Relaxed point defects in InCuMo2O8 (C2/m)

Each is one defect in a periodic cell, named by the atoms that it adds and removes. Nearby atoms may have rearranged, and its site needn't be the most stable one. Unless it was free, the lattice is the bulk crystal's, which may come from another functional.

O in place of one Mo atom (Cu5In5Mo9O41, charge -1, atomic moments summing to 2.8 μB), loosely relaxed in r2SCAN:
60
Lattice="5.8094 -2.9664 -7.0169 -4.4416 -8.8991 -0.1678 -7.5154 0 -7.5204" pbc="T T T"
O -5.846 -10.264 -13.244
Mo -4.835 -8.81 -13.077
O -1.471 -4.406 -13.129
O -3.792 -8.855 -11.659
O -4.188 -3.071 -11.417
Cu -6.714 -6.27 -11.085
O -0.159 -5.836 -11.067
O -4.913 -5.997 -10.604
Cu -2.578 -2.979 -10.497
O -0.781 -8.864 -10.324
O -0.737 -2.813 -10.219
O -7.534 -7.347 -9.28
Mo -8.526 -8.844 -9.192
O -7.756 -4.283 -9.195
Mo -4.108 -5.889 -9.053
O -3.117 -4.382 -8.932
Mo 0.123 -8.882 -8.838
O 1.123 -4.562 -8.793
O -3.09 -1.415 -8.753
O -3.136 -7.35 -8.721
O 1.183 -7.445 -8.674
Mo 0.109 -3.035 -8.717
O -3.241 -10.559 -8.643
O -9.793 -8.724 -7.992
O -5.34 -5.825 -7.822
In -7.471 -5.79 -7.667
O -1.003 -8.947 -7.498
O -9.705 -5.619 -7.513
O -5.34 -2.961 -7.491
O -1.057 -3.058 -7.398
In -3.171 -8.906 -7.272
O 3.502 -5.774 -7.343
In -3.221 -2.968 -7.19
In 1.389 -5.976 -7.123
O -5.251 -8.881 -6.968
O -0.714 -6.057 -6.969
O 3.741 -2.877 -6.728
O -7.747 -7.262 -6.281
O -7.153 -4.325 -6.062
O -2.968 -4.719 -5.886
Mo -6.17 -2.822 -5.868
O -5.604 -9.547 -5.754
O 1.473 -4.357 -5.729
O -2.893 -10.364 -5.626
O -2.786 -7.577 -5.592
Mo -1.845 -6.044 -5.615
O 1.567 -7.379 -5.478
O -4.197 -2.27 -5.473
Mo 2.545 -2.958 -5.445
Cu -7.702 -6.391 -4.733
O -5.273 -8.797 -4.635
Cu -3.518 -8.988 -4.097
O -0.957 -5.871 -4.119
Cu -4.181 -2.507 -3.599
O -1.832 -9.012 -3.207
O -2.296 -2.774 -3.144
O -4.657 -7.368 -1.759
Mo -1.25 -2.818 -1.735
O -0.209 -1.368 -1.674
In -4.387 -8.837 -0.209

O in place of one In atom (Cu5In4Mo10O41, charge -3), loosely relaxed in r2SCAN:
60
Lattice="5.8094 -2.9664 -7.0169 -4.4416 -8.8991 -0.1678 -7.5154 0 -7.5204" pbc="T T T"
Mo -5.05 -8.827 -12.965
O -6.158 -10.165 -12.902
O -1.687 -4.657 -12.769
Cu -1.909 -2.963 -11.802
O -3.889 -2.988 -11.615
O -4.15 -8.804 -11.448
Cu -2.344 -8.68 -11.108
Cu -6.882 -6.013 -10.946
O -0.624 -8.669 -10.467
O -5.086 -5.961 -10.489
O -0.521 -2.965 -10.468
Mo -8.748 -8.923 -9.095
O -7.625 -7.469 -9.081
O -7.678 -4.632 -9.088
Mo 0.304 -8.74 -8.978
O -3.238 -10.355 -8.875
Mo -4.26 -5.991 -8.944
Mo 0.211 -2.925 -8.892
O -3.272 -1.511 -8.897
O -3.215 -7.437 -8.845
O 1.242 -7.202 -8.757
O -3.236 -4.556 -8.772
O 1.273 -4.345 -8.701
O -9.674 -8.883 -7.663
O 4.751 -3.006 -7.662
O -0.837 -8.989 -7.612
O -5.442 -6.003 -7.638
O -1.015 -2.945 -7.624
In -7.613 -6.05 -7.506
O 3.623 -5.799 -7.436
In -3.153 -2.927 -7.363
In -2.956 -8.93 -7.3
O -9.731 -5.99 -7.32
O -5.275 -2.966 -7.164
In 1.506 -5.825 -7.148
O -0.672 -5.835 -6.988
O 3.524 -2.965 -6.979
O -5.093 -8.902 -6.946
O -7.464 -4.549 -5.967
O -7.4 -7.473 -5.914
O -2.864 -7.315 -5.908
O -2.93 -4.431 -5.816
Mo -6.432 -3.059 -5.81
O -2.916 -1.488 -5.782
O -2.866 -10.351 -5.741
Mo -6.363 -8.924 -5.72
Mo -1.866 -5.868 -5.698
O 1.499 -7.317 -5.623
O 1.499 -4.403 -5.568
Mo 2.574 -2.944 -5.481
O -5.53 -3.078 -4.303
O -5.699 -8.914 -4.122
O -1.069 -5.934 -4.145
Cu -3.817 -3.194 -3.647
O -2.01 -3.164 -3.287
O -2.288 -8.891 -2.961
Cu -4.383 -8.9 -2.569
O -4.29 -6.991 -2.188
O 0.183 -1.906 -2.061
Mo -1.065 -3.089 -1.803

Cu in place of one O atom (Cu6In5Mo10O39, charge +1), loosely relaxed in r2SCAN:
60
Lattice="5.8094 -2.9664 -7.0169 -4.4416 -8.8991 -0.1678 -7.5154 0 -7.5204" pbc="T T T"
Mo -4.952 -8.968 -13.042
O -1.466 -4.319 -12.901
Cu -5.585 -11.309 -12.42
O -4.089 -8.694 -11.561
O -4.261 -2.951 -11.544
Cu -2.324 -8.799 -11.075
Cu -7.009 -5.843 -10.746
O -0.574 -8.834 -10.522
O -5.157 -5.847 -10.483
Cu -2.778 -2.914 -10.433
O -0.769 -2.938 -10.402
Mo -8.549 -8.905 -9.294
O -7.56 -7.414 -9.077
O -7.691 -4.509 -9.111
O -3.234 -10.408 -8.958
Mo 0.237 -8.819 -8.979
Mo -4.228 -5.845 -9.008
O -3.198 -7.304 -8.906
O 1.228 -7.321 -8.861
O -3.215 -4.343 -8.904
Mo 0.185 -2.957 -8.881
O -3.095 -1.497 -8.921
O 1.189 -4.42 -8.766
O -9.77 -8.952 -8.05
O -0.949 -8.872 -7.682
O -5.35 -5.857 -7.653
In -7.482 -5.934 -7.493
O -0.932 -2.954 -7.537
In -3.073 -8.863 -7.438
O -9.633 -6.106 -7.349
O 3.447 -6.037 -7.318
O -5.204 -8.842 -7.214
In 1.323 -5.966 -7.181
In -3.064 -2.924 -7.24
O -5.186 -2.898 -7.148
O -0.786 -5.946 -6.988
O 3.701 -2.944 -6.854
O -7.46 -4.32 -6.065
O -2.963 -10.382 -5.918
O 1.34 -7.745 -5.862
O -7.342 -7.372 -5.913
Mo -6.303 -8.844 -5.837
O -2.948 -7.451 -5.786
O -2.97 -4.497 -5.8
Mo -6.368 -2.912 -5.845
O -2.903 -1.394 -5.781
Mo -1.944 -5.956 -5.66
O 1.464 -4.424 -5.733
Mo 2.479 -2.961 -5.585
O -5.359 -8.869 -4.368
O -5.526 -3.022 -4.329
Cu -3.514 -8.779 -4.072
O -1.107 -5.958 -4.137
Cu -3.845 -3.049 -3.556
O -1.807 -8.902 -3.337
O -2.046 -2.912 -3.128
O -4.509 -7.286 -1.829
Mo -1.183 -3.005 -1.615
O -0.142 -1.579 -1.408
In -4.414 -8.78 -0.324

Cu in place of one O atom (Cu6In5Mo10O39, charge -1), loosely relaxed in r2SCAN:
60
Lattice="5.8094 -2.9664 -7.0169 -4.4416 -8.8991 -0.1678 -7.5154 0 -7.5204" pbc="T T T"
In -1.714 -3.004 -14.489
O -6.116 -10.381 -13.116
O -1.508 -4.541 -12.999
Mo -5.119 -8.909 -12.91
O -4.195 -2.985 -11.492
O -4.448 -8.862 -11.31
O -4.856 -5.798 -10.851
Cu -2.433 -3.018 -10.88
Cu -2.597 -9.065 -10.708
O -0.614 -2.996 -10.472
O -0.666 -8.965 -10.372
O -2.881 -7.325 -9.422
Mo -3.877 -5.87 -9.397
Mo -8.691 -8.916 -9.255
O -7.713 -7.442 -9.179
O -2.915 -4.356 -9.109
O -3.14 -10.448 -9.033
Mo 0.262 -2.994 -8.96
O -3.173 -1.448 -8.955
Mo 0.077 -8.955 -8.799
O -7.631 -4.532 -8.818
O 1.247 -4.468 -8.741
O 1.134 -7.523 -8.638
O -4.928 -6.056 -7.983
O -9.83 -8.878 -7.897
O -1.181 -8.913 -7.558
O -0.873 -2.841 -7.604
In -2.988 -2.958 -7.454
In -3.367 -8.933 -7.386
In -7.525 -6.113 -7.343
O 3.434 -6.011 -7.342
O -5.114 -3.019 -7.264
Cu -5.551 -7.648 -7.152
In 1.307 -5.963 -7.222
O -9.625 -5.975 -7.089
O -0.832 -5.968 -7.018
O 3.655 -3.009 -6.804
O -7.213 -4.491 -5.908
Mo -6.237 -3.004 -5.89
O -2.983 -10.426 -5.753
O -2.901 -4.371 -5.808
O -2.928 -1.511 -5.821
O 1.431 -4.456 -5.658
O 1.396 -7.427 -5.608
Mo -1.905 -5.877 -5.615
O -2.944 -7.317 -5.542
Mo 2.473 -2.99 -5.499
Mo -6.832 -8.78 -5.439
O -8.157 -7.873 -4.759
O -5.287 -2.933 -4.428
O -5.494 -8.844 -4.32
Cu -3.638 -8.786 -4.2
O -0.941 -5.81 -4.16
Cu -3.415 -2.952 -4.181
Cu 0.898 -5.877 -3.904
O -2.031 -8.971 -3.25
O -1.859 -3.091 -3.149
O -4.696 -7.436 -1.6
Mo -1.121 -3.084 -1.563
O -0.114 -1.629 -1.394

Cu in place of one O atom (Cu6In5Mo10O39, charge -3), loosely relaxed in r2SCAN:
60
Lattice="5.8094 -2.9664 -7.0169 -4.4416 -8.8991 -0.1678 -7.5154 0 -7.5204" pbc="T T T"
O -6.01 -10.277 -13.3
Mo -4.965 -8.848 -13.164
O -1.703 -4.433 -13.092
O -4.102 -8.884 -11.655
O -4.096 -3.001 -11.49
Cu -2.292 -9.496 -11.177
O -4.9 -5.733 -10.671
O -0.546 -8.847 -10.532
O -0.751 -3.098 -10.53
Cu -2.651 -2.91 -10.294
O -2.95 -10.429 -9.525
Mo 0.468 -3.015 -9.269
Mo -8.59 -8.899 -9.201
O -7.618 -4.378 -9.157
O -7.591 -7.417 -9.085
Mo -4.118 -5.767 -9.093
O -3.041 -7.155 -9.001
O -3.065 -1.4 -8.971
Mo 0.149 -8.901 -8.936
O 1.343 -4.564 -8.852
O -3.157 -4.286 -8.802
O 1.161 -7.45 -8.676
O -9.81 -8.958 -7.895
O -5.334 -5.934 -7.794
O -0.425 -2.611 -7.8
O -1.127 -8.946 -7.742
In -3.405 -8.941 -7.635
In -7.455 -5.877 -7.636
O -9.626 -5.896 -7.489
O 3.457 -5.964 -7.449
In 1.287 -5.884 -7.233
O -5.372 -2.973 -7.244
Cu -5.74 -9.95 -7.115
O -0.827 -5.807 -6.978
O 3.675 -2.931 -6.853
In -3.107 -2.991 -6.802
O -7.565 -4.389 -6.098
O -7.417 -7.193 -5.991
Mo -6.521 -2.948 -5.928
O -2.739 -7.708 -5.792
O -2.923 -10.487 -5.654
O 1.51 -7.378 -5.685
Mo -1.877 -6.169 -5.57
O 1.506 -4.488 -5.62
O -3.115 -4.927 -5.49
Mo 2.552 -3.015 -5.479
Mo -6.798 -8.735 -5.233
O -5.588 -3.009 -4.438
Cu -3.443 -9.017 -4.287
O -5.298 -8.817 -4.329
O -3.683 -0.712 -4.296
O -0.916 -6.169 -4.091
Cu -3.82 -2.722 -3.858
Cu 0.9 -5.93 -3.814
O -2.019 -2.992 -3.287
O -1.898 -8.975 -3.212
O -4.605 -7.372 -1.737
Mo -1.186 -2.958 -1.748
O -0.196 -1.489 -1.597
In -4.441 -8.873 -0.24

Cu in place of one O atom (Cu6In5Mo10O39, charge -2, atomic moments summing to 0.9 μB), loosely relaxed in r2SCAN:
60
Lattice="5.8094 -2.9664 -7.0169 -4.4416 -8.8991 -0.1678 -7.5154 0 -7.5204" pbc="T T T"
O -6.012 -10.308 -13.267
Mo -4.96 -8.881 -13.13
O -1.626 -4.484 -13.044
O -4.077 -8.946 -11.636
O -4.165 -3.025 -11.47
Cu -2.263 -9.506 -11.159
O -5.007 -5.716 -10.603
O -0.535 -8.879 -10.506
O -0.709 -3.112 -10.496
Cu -2.591 -2.961 -10.441
O -2.923 -10.425 -9.474
Mo -8.644 -8.879 -9.286
Mo 0.544 -3.047 -9.266
O -7.587 -7.448 -9.086
Mo -4.159 -5.755 -9.071
O -7.6 -4.412 -9.133
O -3.191 -1.444 -9.119
O -3.101 -7.162 -9.02
Mo 0.129 -8.917 -8.894
O 1.408 -4.605 -8.836
O -3.17 -4.265 -8.815
O 1.189 -7.5 -8.646
O -9.82 -8.966 -7.95
O -5.338 -5.949 -7.756
O -0.356 -2.72 -7.778
O -1.168 -8.911 -7.708
In -3.394 -8.905 -7.628
In -7.464 -5.922 -7.619
O -9.62 -5.933 -7.454
O 3.497 -5.999 -7.403
In 1.341 -5.926 -7.207
O -5.264 -2.984 -7.18
Cu -5.619 -10.093 -7.06
O -0.785 -5.889 -7.057
In -3.091 -2.832 -7.09
O 3.667 -2.967 -6.808
O -7.486 -4.427 -6.076
O -7.393 -7.286 -5.98
Mo -6.443 -2.993 -5.875
O -2.901 -7.495 -5.839
O -2.932 -10.436 -5.664
Mo -1.916 -6.013 -5.692
O -3.002 -4.613 -5.748
O 1.543 -7.389 -5.629
O 1.459 -4.477 -5.615
Mo 2.507 -3.002 -5.47
Mo -6.802 -8.845 -5.257
Cu -3.502 -8.917 -4.374
O -5.576 -3.062 -4.358
O -5.368 -8.793 -4.271
O -0.995 -6.028 -4.194
O -3.719 -0.711 -4.233
Cu 0.827 -5.839 -3.858
Cu -3.839 -2.696 -3.701
O -1.961 -8.821 -3.29
O -2.003 -2.997 -3.253
O -4.663 -7.402 -1.673
Mo -1.161 -2.985 -1.717
O -0.172 -1.518 -1.557
In -0.005 -0.014 -0.026

Cu in place of one Mo atom (Cu6In5Mo9O40, charge -5), loosely relaxed in r2SCAN:
60
Lattice="5.8094 -2.9664 -7.0169 -4.4416 -8.8991 -0.1678 -7.5154 0 -7.5204" pbc="T T T"
O -6.025 -10.478 -13.024
Mo -5.045 -8.949 -12.979
O -1.39 -4.488 -12.982
O -4.133 -8.862 -11.489
O -4.092 -2.952 -11.52
Cu -2.255 -9.431 -11.262
Cu -2.289 -2.654 -11.017
Cu -7.033 -5.872 -10.68
O -5.151 -5.778 -10.481
O -0.529 -3.053 -10.446
O -0.845 -8.774 -10.216
Mo -8.544 -8.882 -9.353
O -3.077 -1.486 -9.26
O -7.55 -7.378 -9.212
Mo -4.207 -5.819 -8.992
O -7.714 -4.663 -8.957
O -3.164 -10.428 -8.947
O -3.239 -7.294 -8.897
O -3.106 -4.406 -8.882
Mo 0.328 -3.018 -8.913
Mo -0.018 -8.847 -8.691
O 1.381 -4.444 -8.659
O 1.082 -7.441 -8.576
O -9.758 -8.926 -8.066
O -5.323 -5.872 -7.636
O -0.853 -3.021 -7.607
In -7.458 -0.072 -7.555
In -2.987 -2.745 -7.474
O -1.249 -8.876 -7.412
O -5.169 -3.048 -7.391
In -3.469 -8.87 -7.295
In -7.451 -6.225 -7.29
O -9.706 -5.963 -7.296
O -5.438 -8.997 -7.227
O 3.491 -6.019 -7.19
In 1.388 -5.961 -7.11
O -0.732 -5.882 -7.029
O 3.682 -3.057 -6.835
O -7.279 -4.404 -6.017
O -3.347 -1.417 -5.997
O -2.869 -4.353 -5.896
Mo -6.178 -3.006 -5.93
O -2.945 -10.473 -5.813
O -7.698 -7.513 -5.782
O -2.976 -7.238 -5.843
Mo -1.915 -5.834 -5.712
O 1.383 -7.521 -5.612
O 1.475 -4.463 -5.587
Cu -6.451 -9.118 -5.545
Mo 2.52 -3.004 -5.508
O -5.194 -3.09 -4.499
Cu -3.089 -2.361 -4.406
O -5.408 -8.559 -4.182
O -1.104 -5.844 -4.155
Cu -3.679 -8.71 -3.935
O -1.968 -8.802 -3.325
O -2.111 -3.13 -3.043
Mo -1.18 -3.159 -1.554
O -4.766 -7.311 -1.506
O -0.107 -1.741 -1.46

Cu in place of one Mo atom (Cu6In5Mo9O40, charge -3, atomic moments summing to 1.9 μB), loosely relaxed in r2SCAN:
60
Lattice="5.8094 -2.9664 -7.0169 -4.4416 -8.8991 -0.1678 -7.5154 0 -7.5204" pbc="T T T"
O -5.989 -10.416 -13.155
Mo -4.996 -8.927 -13.029
O -1.444 -4.439 -12.963
O -4.135 -8.898 -11.506
O -4.189 -2.955 -11.46
Cu -2.302 -9.44 -11.258
Cu -2.466 -2.946 -10.753
Cu -6.996 -5.89 -10.732
O -5.138 -5.781 -10.46
O -0.643 -3.063 -10.373
O -0.725 -8.929 -10.335
Mo -8.56 -8.853 -9.346
O -7.56 -7.371 -9.175
O -3.115 -1.441 -9.109
O -3.204 -10.412 -8.978
Mo -4.2 -5.782 -8.973
O -7.684 -4.598 -8.982
O -3.193 -7.234 -8.866
O -3.149 -4.32 -8.879
Mo 0.269 -3.005 -8.875
Mo 0.032 -8.923 -8.769
O 1.325 -4.435 -8.672
O 1.088 -7.493 -8.607
O -9.819 -8.877 -8.122
O -5.319 -5.822 -7.623
O -1.221 -8.901 -7.53
O -0.866 -2.989 -7.534
In -7.472 -0.054 -7.515
In -3.418 -8.86 -7.359
O -5.409 -8.877 -7.295
In -7.439 -6.119 -7.342
O -9.658 -5.908 -7.339
O -5.19 -2.991 -7.308
In -3.004 -2.748 -7.346
In 1.359 -5.967 -7.151
O 3.479 -6.022 -7.209
O -0.752 -5.911 -7.009
O 3.716 -3.054 -6.792
O -7.335 -4.372 -6.01
O -7.658 -7.451 -5.852
O -2.913 -4.424 -5.869
Mo -6.244 -2.966 -5.895
O -3.288 -1.391 -5.877
O -2.912 -10.44 -5.85
O -2.948 -7.335 -5.79
Cu -6.401 -8.917 -5.667
Mo -1.923 -5.887 -5.687
O 1.446 -7.496 -5.625
O 1.473 -4.435 -5.635
Mo 2.52 -2.995 -5.499
O -5.286 -3.043 -4.448
O -5.27 -8.943 -4.299
Cu -3.255 -2.446 -4.317
Cu -3.519 -8.849 -4.061
O -1.096 -5.865 -4.143
O -1.79 -8.806 -3.411
O -2.11 -3.091 -3.009
O -4.729 -7.39 -1.552
Mo -1.176 -3.11 -1.535
O -0.132 -1.673 -1.402

Cu in place of one Mo atom (Cu6In5Mo9O40, charge -4, atomic moments summing to 1 μB), loosely relaxed in r2SCAN:
60
Lattice="5.8094 -2.9664 -7.0169 -4.4416 -8.8991 -0.1678 -7.5154 0 -7.5204" pbc="T T T"
O -6.036 -10.474 -13.03
Mo -5.028 -8.955 -12.992
O -1.415 -4.452 -12.978
O -4.108 -8.889 -11.512
O -4.118 -2.947 -11.488
Cu -2.225 -9.448 -11.28
Cu -2.315 -2.635 -10.988
Cu -7.044 -5.91 -10.684
O -5.166 -5.808 -10.471
O -0.552 -3.029 -10.422
O -0.816 -8.824 -10.215
Mo -8.598 -8.869 -9.343
O -7.597 -7.379 -9.179
O -3.119 -1.455 -9.224
Mo -4.218 -5.832 -8.986
O -7.701 -4.62 -8.979
O -3.141 -10.444 -8.938
O -3.233 -7.296 -8.888
O -3.135 -4.407 -8.874
Mo 0.325 -3.019 -8.902
Mo 0.007 -8.891 -8.69
O 1.366 -4.458 -8.664
O 1.102 -7.483 -8.57
O -9.827 -8.913 -8.08
O -5.339 -5.87 -7.635
O -0.852 -3.029 -7.599
In -2.987 -2.764 -7.461
In -7.477 -0.053 -7.503
O -1.222 -8.877 -7.421
O -5.184 -3.031 -7.373
O -5.407 -9.004 -7.304
In -3.437 -8.88 -7.315
In -7.462 -6.17 -7.303
O -9.706 -5.945 -7.32
O 3.486 -6.049 -7.204
In 1.368 -5.968 -7.119
O -0.739 -5.893 -7.016
O 3.707 -3.078 -6.808
O -7.3 -4.369 -6.02
O -3.313 -1.419 -5.997
O -2.882 -4.372 -5.879
Mo -6.197 -2.973 -5.928
O -2.923 -10.479 -5.827
O -7.707 -7.49 -5.836
O -2.978 -7.268 -5.843
Cu -6.384 -9.064 -5.651
Mo -1.926 -5.854 -5.703
O 1.416 -7.518 -5.608
O 1.49 -4.466 -5.59
Mo 2.53 -3.011 -5.492
O -5.232 -3.051 -4.495
Cu -3.05 -2.377 -4.418
O -5.393 -8.584 -4.224
O -1.122 -5.865 -4.143
Cu -3.658 -8.712 -3.955
O -1.933 -8.788 -3.354
O -2.082 -3.087 -3.024
O -4.75 -7.367 -1.488
Mo -1.171 -3.121 -1.533
O -0.125 -1.692 -1.392

Cu in place of one Mo atom (Cu6In5Mo9O40, charge -2, atomic moments summing to 2.8 μB), loosely relaxed in r2SCAN:
60
Lattice="5.8094 -2.9664 -7.0169 -4.4416 -8.8991 -0.1678 -7.5154 0 -7.5204" pbc="T T T"
O -6 -10.382 -13.188
Mo -4.985 -8.92 -13.032
O -1.481 -4.427 -12.966
O -4.158 -8.933 -11.487
O -4.225 -2.926 -11.492
Cu -2.355 -9.53 -11.151
Cu -7.03 -5.866 -10.698
Cu -2.534 -3.018 -10.708
O -5.164 -5.758 -10.454
O -0.69 -8.925 -10.379
O -0.683 -3.086 -10.405
Mo -8.604 -8.852 -9.299
O -3.192 -10.387 -9.105
O -7.605 -7.366 -9.141
Mo -4.202 -5.744 -8.986
O -7.661 -4.593 -8.976
O -3.151 -1.429 -9.028
O -3.192 -7.199 -8.881
O -3.158 -4.268 -8.909
Mo 0.278 -3.003 -8.943
Mo 0.056 -8.912 -8.809
O 1.331 -4.44 -8.749
O 1.098 -7.471 -8.64
O -9.812 -8.873 -8.023
O -1.217 -8.899 -7.594
O -5.304 -5.763 -7.622
O -0.821 -2.972 -7.578
In -3.416 -8.861 -7.452
In -7.496 -0.031 -7.529
O -5.422 -8.797 -7.349
In -7.399 -6.123 -7.326
O 3.481 -6.013 -7.277
O -9.602 -5.941 -7.302
In -2.953 -2.771 -7.298
In 1.356 -5.944 -7.176
O -5.145 -2.903 -7.23
O -0.758 -5.933 -7.003
O 3.693 -3.015 -6.816
O -7.342 -4.336 -6.051
O -2.94 -10.378 -5.876
O -2.956 -4.504 -5.889
Mo -6.272 -2.933 -5.882
O -2.936 -7.428 -5.779
Cu -6.346 -8.911 -5.707
O 1.491 -7.473 -5.652
O -7.479 -7.387 -5.735
Mo -1.935 -5.944 -5.689
O 1.456 -4.393 -5.688
O -2.94 -1.6 -5.632
Mo 2.492 -2.949 -5.53
O -5.372 -3.012 -4.376
O -5.333 -9.007 -4.222
Cu -3.568 -8.821 -4.209
O -1.11 -5.899 -4.15
Cu -3.504 -2.659 -4.147
O -1.898 -8.824 -3.329
O -1.993 -3.097 -3.076
O -4.704 -7.375 -1.586
Mo -1.136 -3.101 -1.561
O -0.087 -1.673 -1.391

Cu in place of one In atom (Cu6In4Mo10O40, charge -2), loosely relaxed in r2SCAN:
60
Lattice="5.8094 -2.9664 -7.0169 -4.4416 -8.8991 -0.1678 -7.5154 0 -7.5204" pbc="T T T"
O -6.023 -10.366 -13.092
Mo -5.024 -8.917 -13.003
O -1.568 -4.474 -12.933
O -3.96 -2.988 -11.559
O -4.118 -8.934 -11.493
Cu -2.046 -2.955 -11.506
Cu -2.341 -8.947 -11.001
O -5.083 -5.976 -10.533
O -0.479 -2.984 -10.464
O -0.602 -8.891 -10.408
Mo -8.809 -8.864 -9.153
O -7.757 -7.394 -9.05
O -7.585 -4.417 -9.099
Mo -4.254 -5.975 -8.991
O -3.171 -10.416 -8.88
Mo 0.261 -8.9 -8.873
Mo 0.257 -2.978 -8.887
O -3.304 -1.409 -8.852
O -3.227 -7.429 -8.849
O -3.231 -4.53 -8.84
O 1.315 -7.441 -8.719
O 1.275 -4.443 -8.712
O -9.966 -8.877 -7.856
O -5.434 -5.969 -7.684
O -0.991 -2.954 -7.638
O -0.908 -8.897 -7.536
In -7.584 -5.904 -7.54
Cu -7.509 -0.016 -7.521
O -9.7 -5.94 -7.352
O 3.558 -5.933 -7.354
In -3.121 -2.93 -7.404
In -3.019 -8.934 -7.309
In 1.441 -5.964 -7.166
O -5.232 -2.967 -7.173
O -5.149 -8.912 -7.073
O -0.707 -5.897 -7.025
O 3.832 -2.995 -6.851
O -7.413 -7.423 -5.994
O -7.455 -4.426 -5.989
O -2.834 -10.457 -5.863
O -2.911 -7.333 -5.873
O -2.915 -4.435 -5.863
Mo -6.396 -8.889 -5.824
Mo -6.398 -2.97 -5.834
O -2.969 -1.45 -5.832
Mo -1.889 -5.888 -5.72
O 1.615 -4.471 -5.659
O 1.445 -7.452 -5.608
Mo 2.669 -3.003 -5.557
O -5.532 -2.984 -4.302
O -5.659 -8.888 -4.248
O -1.063 -5.883 -4.176
Cu -3.795 -2.924 -3.706
Cu 0.685 -5.924 -3.595
Cu -4.101 -8.911 -3.195
O -2.019 -2.932 -3.214
O -2.185 -8.877 -3.148
O -4.57 -7.396 -1.769
Mo -1.117 -2.953 -1.702
O -0.117 -1.504 -1.607

Cu in place of one In atom (Cu6In4Mo10O40, charge -1, atomic moments summing to 1 μB), loosely relaxed in r2SCAN:
60
Lattice="5.8094 -2.9664 -7.0169 -4.4416 -8.8991 -0.1678 -7.5154 0 -7.5204" pbc="T T T"
O -6.05 -10.369 -13.069
Mo -5.03 -8.916 -12.998
O -1.578 -4.469 -12.914
O -3.952 -2.978 -11.581
O -4.136 -8.899 -11.486
Cu -2.062 -2.966 -11.47
Cu -2.361 -8.873 -10.988
O -5.083 -5.957 -10.545
O -0.455 -2.985 -10.476
O -0.615 -8.863 -10.406
Mo -8.825 -8.876 -9.132
O -7.599 -4.422 -9.092
O -7.791 -7.41 -9.022
Mo -4.257 -5.965 -9.001
O -3.17 -10.415 -8.875
Mo 0.252 -8.904 -8.879
O -3.231 -7.422 -8.859
Mo 0.268 -2.981 -8.893
O -3.244 -4.513 -8.843
O -3.328 -1.419 -8.846
O 1.302 -7.452 -8.71
O 1.279 -4.448 -8.721
O -9.995 -8.887 -7.831
O -5.44 -5.971 -7.698
O -0.985 -2.954 -7.655
O -0.906 -8.9 -7.546
In -7.579 -5.904 -7.532
Cu -7.506 -0.016 -7.525
O 3.561 -5.93 -7.374
In -3.113 -2.943 -7.392
In -3.029 -8.921 -7.318
O -9.704 -5.938 -7.335
In 1.435 -5.962 -7.174
O -5.235 -2.967 -7.161
O -5.157 -8.912 -7.053
O -0.703 -5.891 -7.011
O 3.863 -2.987 -6.878
O -7.42 -7.42 -5.986
O -7.444 -4.418 -5.993
O -2.808 -10.446 -5.866
O -2.9 -7.35 -5.867
O -2.915 -4.441 -5.851
Mo -6.409 -8.887 -5.815
Mo -6.39 -2.968 -5.825
O -2.973 -1.452 -5.832
Mo -1.888 -5.896 -5.709
O 1.653 -4.454 -5.686
O 1.456 -7.447 -5.616
Mo 2.69 -2.989 -5.579
O -5.522 -3.014 -4.299
O -5.684 -8.883 -4.233
O -1.063 -5.898 -4.165
Cu -3.777 -3.016 -3.711
Cu 0.686 -5.919 -3.598
Cu -4.076 -8.895 -3.238
O -2.003 -2.973 -3.222
O -2.185 -8.883 -3.13
O -4.559 -7.402 -1.789
Mo -1.112 -2.954 -1.71
O -0.087 -1.504 -1.646

Mo in place of one O atom (Cu5In5Mo11O39, charge +2, atomic moments summing to 1.8 μB), loosely relaxed in r2SCAN:
60
Lattice="5.8094 -2.9664 -7.0169 -4.4416 -8.8991 -0.1678 -7.5154 0 -7.5204" pbc="T T T"
O -5.935 -10.498 -13.036
Mo -4.948 -8.987 -13.017
O -1.533 -4.376 -12.959
O -3.951 -8.975 -11.571
O -3.978 -2.968 -11.492
Cu -2.067 -9.124 -11.441
Cu -2.091 -3.048 -11.341
O -5.157 -5.629 -10.463
O -0.721 -3.408 -10.139
O -7.707 -4.382 -9.281
Mo -8.508 -8.94 -9.227
O -7.282 -7.443 -8.997
Mo 0.193 -8.833 -8.945
Mo -4.432 -5.884 -8.915
O -2.849 -1.54 -8.77
O 1.117 -7.335 -8.685
O -3.075 -4.785 -8.663
O -4.13 -10.179 -8.618
Mo -5.939 -8.937 -8.621
O -4.153 -7.694 -8.638
Mo 0.028 -3.105 -8.608
O 1.388 -4.2 -8.345
O -9.666 -8.877 -7.903
O -1.19 -8.856 -7.844
In -11.853 -8.875 -7.746
In -7.653 -5.793 -7.631
O -5.559 -5.532 -7.626
O -9.723 -6.004 -7.432
O 3.516 -5.959 -7.417
O -1.079 -3.332 -7.278
In -3.184 -3.103 -7.289
O -5.275 -2.879 -7.258
In -3.14 -8.917 -7.162
In 1.412 -5.973 -7.048
O -0.719 -5.957 -6.803
O 3.76 -3.052 -6.783
Mo -6.47 -8.907 -6.076
O -7.377 -7.343 -6.032
O -7.53 -4.343 -6.038
Mo -6.41 -2.943 -5.898
O -2.843 -10.463 -5.764
O -3.027 -1.487 -5.813
O -2.897 -7.426 -5.691
O 1.529 -7.554 -5.582
O -3.051 -4.477 -5.634
Mo -1.936 -5.896 -5.54
O 1.572 -4.528 -5.42
Mo 2.626 -3.051 -5.45
O -5.034 -8.95 -5.053
O -5.505 -3.023 -4.414
Cu -3.36 -8.956 -4.178
Cu -3.682 -2.921 -4.087
O -1.128 -5.846 -4.006
O -6.212 -5.971 -3.566
Cu 0.631 -5.216 -3.621
O -1.674 -8.958 -3.312
O -2.033 -2.726 -3.262
Mo -1.177 -2.866 -1.755
O -4.577 -7.267 -1.573
O -0.086 -1.464 -1.555
